Relaxed structures: Fm-3m BaO(100) on I4/mmm BaO2(001)

1 cell of BaO(100) on 1 of BaO2(001), with [01-1] along [100]; the film is strained by −2.8% and −2.8% in the plane and +2.3% along its normal. The learned potential PET-MAD placed the film on the substrate, for up to three pairs of terminations. DFT then relaxed up to 6 Å on each side of the interface, with the rest of the substrate held and the rest of the film rigid, and the same atoms of each slab alone.

The interface (13 Ba and 19 O atoms), relaxed in r2SCAN+rVV10:
32
Lattice="3.7904 0 0 0 3.7904 0 0 0 51.2" pbc="T T F"
O 3.787 3.781 6.638
Ba 1.89 1.881 7.396
O 3.784 3.783 8.132
O 1.892 1.896 10.035
Ba 3.787 3.784 10.776
O 1.895 1.895 11.514
O 0 0 13.43
Ba 1.895 1.895 14.175
O 0 0 14.92
O 1.895 1.895 16.836
Ba 0 0 17.581
O 1.895 1.895 18.326
O 0 0 20.243
Ba 1.895 1.894 20.979
O 0.001 0.001 21.727
O 1.897 1.898 23.632
Ba 0.002 0 24.425
O 1.898 1.896 25.101
O 0.004 3.79 27.605
Ba 1.9 1.894 27.655
O 1.902 1.895 30.448
Ba 0.005 3.789 30.436
Ba 1.902 1.893 33.258
O 0.007 3.789 33.258
O 1.902 1.893 36.079
Ba 0.007 3.789 36.079
Ba 1.902 1.893 38.899
O 0.007 3.789 38.899
Ba 0.009 0.001 41.731
O 1.9 1.898 41.798
O 0.005 3.783 44.36
Ba 1.903 1.892 44.538

The strained slab of Fm-3m BaO(100) alone (7 Ba and 7 O atoms), relaxed in r2SCAN+rVV10:
14
Lattice="3.7904 0 0 0 3.7904 0 0 0 30.24" pbc="T T F"
Ba 1.905 1.892 6.671
O 0.01 3.786 6.836
O 1.905 1.892 9.365
Ba 0.011 3.787 9.467
Ba 1.906 1.892 12.299
O 0.011 3.787 12.299
O 1.906 1.892 15.12
Ba 0.011 3.787 15.12
Ba 1.906 1.892 17.94
O 0.011 3.787 17.94
Ba 0.013 0 20.773
O 1.904 1.897 20.839
O 0.01 3.782 23.402
Ba 1.907 1.89 23.579
